Relaxed structures from a DFT study of these cases:
- Ti on Ir's site in IrAl (Pm-3m)
- Ti on Al's site in IrAl (Pm-3m)

They can include metastable forms and reference structures, such as a clean host or a free molecule. Learned potentials proposed many of the starting structures, and made any amorphous part.

A periodic cell (Al108Ir107Ti, net moment 2.9 μB), relaxed in r2SCAN:
216
Lattice="8.9818 8.9818 8.9818 -8.9818 8.9818 -8.9818 -8.9818 -8.9818 8.9818" pbc="T T T"
Al -7.47 7.47 -7.47
Ir -8.982 5.974 -5.974
Ir -5.985 5.985 -5.985
Ir -5.974 8.982 -5.974
Al -10.479 4.49 -4.49
Al -7.485 4.49 -4.49
Al -4.491 4.491 -4.491
Al -7.491 7.491 -4.49
Al -4.49 7.485 -4.49
Al -4.49 10.479 -4.49
Ir -11.975 2.993 -2.993
Ir -8.982 2.994 -2.994
Ir -5.988 2.993 -2.993
Ir -2.997 2.997 -2.997
Ir -8.982 5.987 -2.989
Ir -5.989 5.989 -2.993
Ir -2.993 5.988 -2.993
Ir -5.987 8.982 -2.989
Ir -2.994 8.982 -2.994
Ir -2.993 11.975 -2.993
Al -13.471 1.49 -1.49
Al -10.476 1.497 -1.497
Al -7.487 1.497 -1.497
Al -4.492 1.49 -1.49
Al -1.512 1.512 -1.512
Al -10.479 4.491 -1.497
Al -7.485 4.491 -1.497
Al -4.492 4.492 -1.497
Al -1.49 4.492 -1.49
Al -7.485 7.485 -1.495
Al -4.491 7.485 -1.497
Al -1.497 7.487 -1.497
Al -4.491 10.479 -1.497
Al -1.497 10.476 -1.497
Al -1.49 13.471 -1.49
Ir -14.957 0 0
Ir -11.956 0 0
Ir -8.982 0 0
Ir -6.007 0 0
Ir -3.006 0 0
Ti 0 0 0
Ir -11.971 2.995 0
Ir -8.982 2.996 0
Ir -5.993 2.995 0
Ir -3.007 3.007 0
Ir 0 3.006 0
Ir -8.982 5.986 0
Ir -5.988 5.988 0
Ir -2.995 5.993 0
Ir 0 6.007 0
Ir -5.986 8.982 0
Ir -2.996 8.982 0
Ir 0 8.982 0
Ir -2.995 11.971 0
Ir 0 11.956 0
Ir 0 14.957 0
Al -13.471 -1.49 1.49
Al -10.476 -1.497 1.497
Al -7.487 -1.497 1.497
Al -4.492 -1.49 1.49
Al -1.512 -1.512 1.512
Al -13.471 1.49 1.49
Al -10.476 1.497 1.497
Al -7.487 1.497 1.497
Al -4.492 1.49 1.49
Al -1.512 1.512 1.512
Al 1.512 1.512 1.512
Al -10.479 4.491 1.497
Al -7.485 4.491 1.497
Al -4.492 4.492 1.497
Al -1.49 4.492 1.49
Al 1.49 4.492 1.49
Al -7.485 7.485 1.495
Al -4.491 7.485 1.497
Al -1.497 7.487 1.497
Al 1.497 7.487 1.497
Al -4.491 10.479 1.497
Al -1.497 10.476 1.497
Al 1.497 10.476 1.497
Al -1.49 13.471 1.49
Al 1.49 13.471 1.49
Ir -11.975 -2.993 2.993
Ir -8.982 -2.994 2.994
Ir -5.988 -2.993 2.993
Ir -2.997 -2.997 2.997
Ir -11.971 0 2.995
Ir -8.982 0 2.996
Ir -5.993 0 2.995
Ir -3.007 0 3.007
Ir 0 0 3.006
Ir -11.975 2.993 2.993
Ir -8.982 2.994 2.994
Ir -5.988 2.993 2.993
Ir -2.997 2.997 2.997
Ir 0 3.007 3.007
Ir 2.997 2.997 2.997
Ir -8.982 5.987 2.989
Ir -5.989 5.989 2.993
Ir -2.993 5.988 2.993
Ir 0 5.993 2.995
Ir 2.993 5.988 2.993
Ir -5.987 8.982 2.989
Ir -2.994 8.982 2.994
Ir 0 8.982 2.996
Ir 2.994 8.982 2.994
Ir -2.993 11.975 2.993
Ir 0 11.971 2.995
Ir 2.993 11.975 2.993
Al -10.479 -4.49 4.49
Al -7.485 -4.49 4.49
Al -4.491 -4.491 4.491
Al -10.479 -1.497 4.491
Al -7.485 -1.497 4.491
Al -4.492 -1.497 4.492
Al -1.49 -1.49 4.492
Al -10.479 1.497 4.491
Al -7.485 1.497 4.491
Al -4.492 1.497 4.492
Al -1.49 1.49 4.492
Al 1.49 1.49 4.492
Al -10.479 4.49 4.49
Al -7.485 4.49 4.49
Al -4.491 4.491 4.491
Al -1.497 4.492 4.492
Al 1.497 4.492 4.492
Al 4.491 4.491 4.491
Al -7.491 7.491 4.49
Al -4.49 7.485 4.49
Al -1.497 7.485 4.491
Al 1.497 7.485 4.491
Al 4.49 7.485 4.49
Al -4.49 10.479 4.49
Al -1.497 10.479 4.491
Al 1.497 10.479 4.491
Al 4.49 10.479 4.49
Ir -8.982 -5.974 5.974
Ir -5.985 -5.985 5.985
Ir -8.982 -2.989 5.987
Ir -5.989 -2.993 5.989
Ir -2.993 -2.993 5.988
Ir -8.982 0 5.986
Ir -5.988 0 5.988
Ir -2.995 0 5.993
Ir 0 0 6.007
Ir -8.982 2.989 5.987
Ir -5.989 2.993 5.989
Ir -2.993 2.993 5.988
Ir 0 2.995 5.993
Ir 2.993 2.993 5.988
Ir -8.982 5.974 5.974
Ir -5.985 5.985 5.985
Ir -2.993 5.989 5.989
Ir 0 5.988 5.988
Ir 2.993 5.989 5.989
Ir 5.985 5.985 5.985
Ir -5.974 8.982 5.974
Ir -2.989 8.982 5.987
Ir 0 8.982 5.986
Ir 2.989 8.982 5.987
Ir 5.974 8.982 5.974
Al -7.47 -7.47 7.47
Al -7.491 -4.49 7.491
Al -4.49 -4.49 7.485
Al -7.485 -1.495 7.485
Al -4.491 -1.497 7.485
Al -1.497 -1.497 7.487
Al -7.485 1.495 7.485
Al -4.491 1.497 7.485
Al -1.497 1.497 7.487
Al 1.497 1.497 7.487
Al -7.491 4.49 7.491
Al -4.49 4.49 7.485
Al -1.497 4.491 7.485
Al 1.497 4.491 7.485
Al 4.49 4.49 7.485
Al -7.47 7.47 7.47
Al -4.49 7.491 7.491
Al -1.495 7.485 7.485
Al 1.495 7.485 7.485
Al 4.49 7.491 7.491
Al 7.47 7.47 7.47
Ir -5.974 -5.974 8.982
Ir -5.987 -2.989 8.982
Ir -2.994 -2.994 8.982
Ir -5.986 0 8.982
Ir -2.996 0 8.982
Ir 0 0 8.982
Ir -5.987 2.989 8.982
Ir -2.994 2.994 8.982
Ir 0 2.996 8.982
Ir 2.994 2.994 8.982
Ir -5.974 5.974 8.982
Ir -2.989 5.987 8.982
Ir 0 5.986 8.982
Ir 2.989 5.987 8.982
Ir 5.974 5.974 8.982
Al -4.49 -4.49 10.479
Al -4.491 -1.497 10.479
Al -1.497 -1.497 10.476
Al -4.491 1.497 10.479
Al -1.497 1.497 10.476
Al 1.497 1.497 10.476
Al -4.49 4.49 10.479
Al -1.497 4.491 10.479
Al 1.497 4.491 10.479
Al 4.49 4.49 10.479
Ir -2.993 -2.993 11.975
Ir -2.995 0 11.971
Ir 0 0 11.956
Ir -2.993 2.993 11.975
Ir 0 2.995 11.971
Ir 2.993 2.993 11.975
Al -1.49 -1.49 13.471
Al -1.49 1.49 13.471
Al 1.49 1.49 13.471
Ir 0 0 14.957

A periodic cell (Al107Ir108Ti), relaxed in r2SCAN:
216
Lattice="8.9818 8.9818 8.9818 -8.9818 8.9818 -8.9818 -8.9818 -8.9818 8.9818" pbc="T T T"
Ir -8.984 5.985 -5.986
Ir -5.986 5.985 -5.986
Ir -5.979 8.973 -5.979
Al -10.479 4.489 -4.491
Al -7.485 4.49 -4.491
Al -4.491 4.489 -4.491
Al -7.485 7.479 -4.486
Al -4.484 7.478 -4.484
Al -4.486 10.479 -4.486
Ir -8.981 2.993 -2.994
Ir -5.988 2.993 -2.994
Ir -8.982 5.985 -2.991
Ir -5.988 5.985 -2.991
Ir -2.994 5.988 -2.994
Ir -5.986 8.98 -2.991
Ir -2.991 8.982 -2.991
Ir -2.991 11.976 -2.991
Al -10.478 1.497 -1.497
Al -7.485 1.497 -1.497
Al -4.492 1.497 -1.497
Al -10.477 4.491 -1.497
Al -7.485 4.49 -1.496
Al -4.492 4.491 -1.497
Al -1.504 4.498 -1.504
Al -7.485 7.485 -1.496
Al -4.491 7.485 -1.496
Al -1.497 7.486 -1.497
Al -4.491 10.479 -1.496
Al -1.496 10.479 -1.496
Al -1.497 13.471 -1.497
Ir -8.981 0 0
Ir -5.989 0 0
Ir -11.973 2.996 -0.002
Ir -8.981 2.994 0
Ir -5.989 2.994 0
Ir -2.997 2.996 -0.002
Ir -0.009 3.003 -0.009
Ir -8.981 5.988 0.001
Ir -5.988 5.988 0.001
Ir -2.996 5.99 0
Ir -0.002 5.991 -0.002
Ir -5.988 8.982 0.001
Ir -2.994 8.982 0.001
Ir 0 8.983 0
Ir -2.994 11.975 0.001
Ir 0 11.975 0
Ir -0.002 14.966 -0.002
Al -10.478 -1.497 1.497
Al -7.485 -1.497 1.497
Al -4.492 -1.497 1.497
Al -13.462 1.497 1.497
Al -10.478 1.497 1.497
Al -7.485 1.497 1.497
Al -4.492 1.497 1.497
Al -1.508 1.497 1.497
Ti 1.497 1.497 1.497
Al -10.478 4.491 1.497
Al -7.485 4.49 1.497
Al -4.492 4.491 1.497
Al -1.502 4.496 1.497
Al 1.497 4.502 1.497
Al -7.485 7.485 1.497
Al -4.492 7.486 1.497
Al -1.497 7.486 1.497
Al 1.497 7.485 1.497
Al -4.491 10.479 1.497
Al -1.497 10.479 1.497
Al 1.497 10.479 1.497
Al -1.497 13.471 1.497
Al 1.497 13.472 1.497
Al 1.497 16.456 1.497
Ir -8.981 -2.994 2.993
Ir -5.988 -2.994 2.993
Ir -11.973 -0.002 2.996
Ir -8.981 0 2.994
Ir -5.989 0 2.994
Ir -2.997 -0.002 2.996
Ir -0.009 -0.009 3.003
Ir -11.973 2.996 2.996
Ir -8.981 2.994 2.994
Ir -5.989 2.994 2.994
Ir -2.997 2.996 2.996
Ir -0.009 3.003 3.003
Ir 3.003 3.003 3.003
Ir -8.981 5.988 2.993
Ir -5.988 5.988 2.993
Ir -2.996 5.99 2.994
Ir -0.002 5.991 2.996
Ir 2.996 5.991 2.996
Ir -5.988 8.982 2.993
Ir -2.994 8.982 2.993
Ir 0 8.983 2.994
Ir 2.994 8.983 2.994
Ir -2.994 11.975 2.993
Ir 0 11.975 2.994
Ir 2.994 11.975 2.994
Al -10.479 -4.491 4.489
Al -7.485 -4.491 4.49
Al -4.491 -4.491 4.489
Al -10.477 -1.497 4.491
Al -7.485 -1.496 4.49
Al -4.492 -1.497 4.491
Al -1.504 -1.504 4.498
Al -10.478 1.497 4.491
Al -7.485 1.497 4.49
Al -4.492 1.497 4.491
Al -1.502 1.497 4.496
Al 1.497 1.497 4.502
Al -10.477 4.491 4.491
Al -7.485 4.49 4.49
Al -4.492 4.491 4.491
Al -1.504 4.498 4.498
Al 1.497 4.496 4.496
Al 4.498 4.498 4.498
Al -7.485 7.485 4.49
Al -4.491 7.485 4.489
Al -1.497 7.486 4.491
Al 1.497 7.486 4.491
Al 4.491 7.486 4.491
Al -4.491 10.479 4.49
Al -1.496 10.479 4.49
Al 1.497 10.479 4.49
Al 4.49 10.479 4.49
Ir -8.984 -5.986 5.985
Ir -5.986 -5.986 5.985
Ir -8.982 -2.991 5.985
Ir -5.988 -2.991 5.985
Ir -2.994 -2.994 5.988
Ir -8.981 0.001 5.988
Ir -5.988 0.001 5.988
Ir -2.996 0 5.99
Ir -0.002 -0.002 5.991
Ir -8.981 2.993 5.988
Ir -5.988 2.993 5.988
Ir -2.996 2.994 5.99
Ir -0.002 2.996 5.991
Ir 2.996 2.996 5.991
Ir -8.982 5.985 5.985
Ir -5.988 5.985 5.985
Ir -2.994 5.988 5.988
Ir 0 5.99 5.99
Ir 2.994 5.99 5.99
Ir 5.988 5.988 5.988
Ir -5.986 8.98 5.985
Ir -2.991 8.982 5.985
Ir 0.001 8.982 5.988
Ir 2.993 8.982 5.988
Ir 5.985 8.982 5.985
Ir -2.991 11.976 5.985
Ir 5.985 11.976 5.985
Al -7.485 -4.486 7.479
Al -4.484 -4.484 7.478
Al -7.485 -1.496 7.485
Al -4.491 -1.496 7.485
Al -1.497 -1.497 7.486
Al -7.485 1.497 7.485
Al -4.492 1.497 7.486
Al -1.497 1.497 7.486
Al 1.497 1.497 7.485
Al -7.485 4.49 7.485
Al -4.491 4.489 7.485
Al -1.497 4.491 7.486
Al 1.497 4.491 7.486
Al 4.491 4.491 7.486
Al -7.485 7.479 7.479
Al -4.484 7.478 7.478
Al -1.496 7.485 7.485
Al 1.497 7.486 7.486
Al 4.489 7.485 7.485
Al 7.478 7.478 7.478
Al -4.486 10.479 7.479
Al 7.479 10.479 7.479
Ir -5.979 -5.979 8.973
Ir -5.986 -2.991 8.98
Ir -2.991 -2.991 8.982
Ir -5.988 0.001 8.982
Ir -2.994 0.001 8.982
Ir 0 0 8.983
Ir -5.988 2.993 8.982
Ir -2.994 2.993 8.982
Ir 0 2.994 8.983
Ir 2.994 2.994 8.983
Ir -5.986 5.985 8.98
Ir -2.991 5.985 8.982
Ir 0.001 5.988 8.982
Ir 2.993 5.988 8.982
Ir 5.985 5.985 8.982
Ir -5.979 8.973 8.973
Ir -2.991 8.98 8.98
Ir 5.985 8.98 8.98
Ir 8.973 8.973 8.973
Al -4.486 -4.486 10.479
Al -4.491 -1.496 10.479
Al -1.496 -1.496 10.479
Al -4.491 1.497 10.479
Al -1.497 1.497 10.479
Al 1.497 1.497 10.479
Al -4.491 4.49 10.479
Al -1.496 4.49 10.479
Al 1.497 4.49 10.479
Al 4.49 4.49 10.479
Al -4.486 7.479 10.479
Al 7.479 7.479 10.479
Ir -2.991 -2.991 11.976
Ir -2.994 0.001 11.975
Ir 0 0 11.975
Ir -2.994 2.993 11.975
Ir 0 2.994 11.975
Ir 2.994 2.994 11.975
Ir -2.991 5.985 11.976
Ir 5.985 5.985 11.976
Al -1.497 -1.497 13.471
Al -1.497 1.497 13.471
Al 1.497 1.497 13.472
Ir -0.002 -0.002 14.966
Al 1.497 1.497 16.456
